Relaxed structures: Cs2ZnSnTeSe3

In Cs2ZnSnTeSe3, every Zn atom was replaced by Cu or Cd. Each began in the structure of Cs2ZnSnTeSe3, and the atoms and the lattice relaxed within its symmetry.

Cs2CuSnTeSe3 (Cm), spin-polarized, relaxed in PBEsol:
{"group": "Cm", "cell": {"a": 7.117, "b": 12.808, "c": 6.645, "beta": 121.81}, "sites": [["Cs", "4b", 0.2489, 0.2446, 0.4946], ["Cu", "2a", 0.0047, 0, 0.0265], ["Se", "2a", 0.3981, 0, 0.308], ["Se", "4b", 0.2608, 0.3555, 0.0014], ["Sn", "2a", 0.0152, 0.5, 0.9999], ["Te", "2a", 0.0627, 0, 0.6736]]}

Cs2CuSnTeSe3 (Cm), spin-polarized, relaxed in r2SCAN:
{"group": "Cm", "cell": {"a": 7.189, "b": 13.015, "c": 6.847, "beta": 121.22}, "sites": [["Cs", "4b", 0.2466, 0.2461, 0.4948], ["Cu", "2a", 0.0053, 0, 0.0215], ["Se", "2a", 0.3939, 0, 0.2958], ["Se", "4b", 0.2567, 0.3561, 0.003], ["Sn", "2a", 0.0192, 0.5, 0.0025], ["Te", "2a", 0.0749, 0, 0.6844]]}

Cs2CdSnTeSe3 (Cm), relaxed in PBEsol:
{"group": "Cm", "cell": {"a": 7.196, "b": 12.637, "c": 6.959, "beta": 121.13}, "sites": [["Cd", "2a", 0.491, 0.5, 0.9871], ["Cs", "4b", 0.2491, 0.2489, 0.5027], ["Se", "2a", 0.1043, 0, 0.6724], ["Se", "4b", 0.2354, 0.3459, 0.9958], ["Sn", "2a", 0.0035, 0.5, 0.9949], ["Te", "2a", 0.4324, 0, 0.3485]]}

Cs2CdSnTeSe3 (Cm), relaxed in r2SCAN:
{"group": "Cm", "cell": {"a": 7.292, "b": 12.831, "c": 7.125, "beta": 120.62}, "sites": [["Cd", "2a", 0.003, 0, 0.0125], ["Cs", "4b", 0.2466, 0.2518, 0.4967], ["Se", "2a", 0.4279, 0, 0.3173], ["Se", "4b", 0.2371, 0.3483, 0.0045], ["Sn", "2a", 0.0091, 0.5, 0.0057], ["Te", "2a", 0.0926, 0, 0.6622]]}

Cs2CdSnTeSe3 (Cm), held on the lattice of Cs2ZnSnTeSe3, relaxed in HSE06:
{"group": "Cm", "cell": {"a": 7.077, "b": 12.833, "c": 7.084, "beta": 119.56}, "sites": [["Cd", "2a", 0.0085, 0, 0.0114], ["Cs", "4b", 0.2496, 0.2509, 0.4966], ["Se", "2a", 0.3884, 0.5, 0.3185], ["Se", "4b", 0.268, 0.153, 0.0054], ["Sn", "2a", 0.4972, 0, 0.0059], ["Te", "2a", 0.0708, 0.5, 0.6602]]}

Cs2CdSnTeSe3 (Cm), held on the lattice of Cs2ZnSnTeSe3, relaxed in PBEsol:
{"group": "Cm", "cell": {"a": 6.976, "b": 12.589, "c": 6.875, "beta": 120.23}, "sites": [["Cd", "2a", 0.4908, 0.5, 0.986], ["Cs", "4b", 0.2499, 0.2502, 0.5032], ["Se", "2a", 0.1018, 0, 0.6658], ["Se", "4b", 0.2363, 0.343, 0.9964], ["Sn", "2a", 0.0032, 0.5, 0.9952], ["Te", "2a", 0.4317, 0, 0.3538]]}

Cs2CdSnTeSe3 (Cm), held on the lattice of Cs2ZnSnTeSe3, relaxed in r2SCAN:
{"group": "Cm", "cell": {"a": 7.058, "b": 12.771, "c": 7.053, "beta": 119.82}, "sites": [["Cd", "2a", 0.4908, 0.5, 0.9871], ["Cs", "4b", 0.2507, 0.2495, 0.5037], ["Se", "2a", 0.1082, 0, 0.6769], ["Se", "4b", 0.2335, 0.3454, 0.9958], ["Sn", "2a", 0.003, 0.5, 0.9943], ["Te", "2a", 0.4297, 0, 0.3427]]}
